Relaxed surfaces of CsSnPt5Te2 (P4/mmm)

Miller indices refer to the conventional cell with roughly a = 4.2 Å, c = 11.8 Å. A slab's termination, or an adsorbate's site, needn't be the most stable one. Unless it was free, the lattice is the bulk crystal's, which may come from another functional.

A (001) slab with Pt5SnTe2 beyond the crystal's formula (CsPt10Sn2Te4), relaxed in r2SCAN:
17
Lattice="4.2206 0 0 0 4.2206 0 0 0 35.0829" pbc="T T F"
Te 2.11 2.11 8.167
Pt 2.11 0 9.8
Pt 0 2.11 9.8
Sn 0 0 11.661
Pt 2.11 2.11 11.67
Pt 2.11 0 13.532
Pt 0 2.11 13.532
Te 2.11 2.11 15.169
Cs 0 0 17.541
Te 2.11 2.11 19.914
Pt 2.11 0 21.551
Pt 0 2.11 21.551
Sn 0 0 23.422
Pt 2.11 2.11 23.413
Pt 2.11 0 25.283
Pt 0 2.11 25.283
Te 2.11 2.11 26.915
